Relaxed structures from a DFT study of a free-standing 0.71 nm thick (111) film of Al3Sc (Pm-3m); 3 atomic layers, with 3.5 H atoms/nm² adsorbed in an ordered layer on the top face

They can include metastable forms, forms that only their symmetry keeps from distorting, and reference structures, such as a clean host or a free molecule. Many lattices were held, and may come from another functional.

A film (9 Al, 1 H and 3 Sc atoms), relaxed in PBEsol:
13
Lattice="5.7793 0 0 2.8897 5.005 0 0 0 19.7" pbc="T T F"
Al 1.395 0.806 7.355
Al 4.383 0.808 7.352
Al 2.89 3.396 7.357
Sc 5.779 3.338 7.563
Sc 2.887 1.668 9.721
Al 5.776 1.656 9.882
Al 4.322 4.176 9.884
Al 7.235 4.179 9.881
H 2.882 1.666 11.568
Sc 5.773 0.001 12.264
Al 4.339 2.51 12.337
Al 7.205 2.511 12.334
Al 5.772 4.987 12.33

A film (9 Al, 1 H and 3 Sc atoms), relaxed in PBEsol:
13
Lattice="5.7793 0 0 2.8897 5.0051 0 0 0 19.7" pbc="T T F"
Al 1.289 0.767 7.385
Al 4.269 0.767 7.387
Al 2.779 3.345 7.431
Sc 5.669 3.285 7.65
Al 5.665 1.525 9.847
Sc 2.776 1.612 9.815
Al 4.233 4.111 9.945
Al 7.096 4.11 9.947
Al 4.266 2.467 12.304
Al 7.057 2.466 12.305
Sc 8.551 4.938 12.258
Al 5.662 4.987 12.333
H 2.772 3.164 13.238

A film (9 Al, 1 H and 3 Sc atoms), relaxed in PBEsol:
13
Lattice="5.7793 0 0 2.8897 5.005 0 0 0 19.7" pbc="T T F"
Al 1.41 0.816 7.417
Al 4.368 0.816 7.418
Al 2.889 3.378 7.418
Sc 5.779 3.338 7.586
Sc 2.886 1.668 9.875
Al 5.776 1.669 9.893
Al 4.332 4.17 9.894
Al 7.22 4.171 9.894
H 5.773 3.337 11.283
Sc 5.774 0 12.235
Al 4.38 2.531 12.304
Al 7.168 2.531 12.303
Al 5.774 4.946 12.304

A film (9 Al, 1 H and 3 Sc atoms), relaxed in r2SCAN:
13
Lattice="5.7793 0 0 2.8897 5.005 0 0 0 19.7" pbc="T T F"
Al 1.517 0.727 7.389
Al 4.513 0.726 7.435
Al 3.014 3.32 7.389
Sc 5.895 3.264 7.639
Sc 3.002 1.598 9.819
Al 4.372 4.144 9.853
Al 5.895 1.613 9.954
Al 7.325 4.091 9.954
Al 1.579 2.42 12.33
Al 4.496 2.463 12.314
Sc 3 4.936 12.277
Al 5.89 4.876 12.314
H 4.339 0.826 13.233

A film (9 Al, 1 H and 3 Sc atoms), relaxed in PBEsol:
13
Lattice="5.7793 0 0 2.8897 5.0051 0 0 0 19.7" pbc="T T F"
Al 1.367 0.845 7.407
Al 4.287 0.829 7.392
Al 2.813 3.35 7.407
Sc 5.715 3.341 7.518
Al 5.718 1.647 9.801
Al 4.311 4.152 9.84
Al 7.184 4.186 9.801
Sc 2.81 1.682 9.944
Sc 2.875 4.981 12.139
Al 4.317 2.454 12.309
Al 7.099 2.542 12.277
Al 5.784 4.995 12.309
H 4.38 4.112 13.194

A film (9 Al, 1 H and 3 Sc atoms), relaxed in r2SCAN:
13
Lattice="5.7793 0 0 2.8897 5.0051 0 0 0 19.7" pbc="T T F"
Al 1.362 0.841 7.408
Al 4.288 0.828 7.391
Al 2.815 3.356 7.408
Sc 5.715 3.341 7.5
Al 5.717 1.647 9.8
Al 4.309 4.153 9.838
Al 7.183 4.187 9.8
Sc 2.811 1.681 9.946
Sc 8.651 4.983 12.152
Al 4.325 2.464 12.311
Al 7.095 2.545 12.28
Al 5.78 4.983 12.311
H 4.387 4.108 13.193
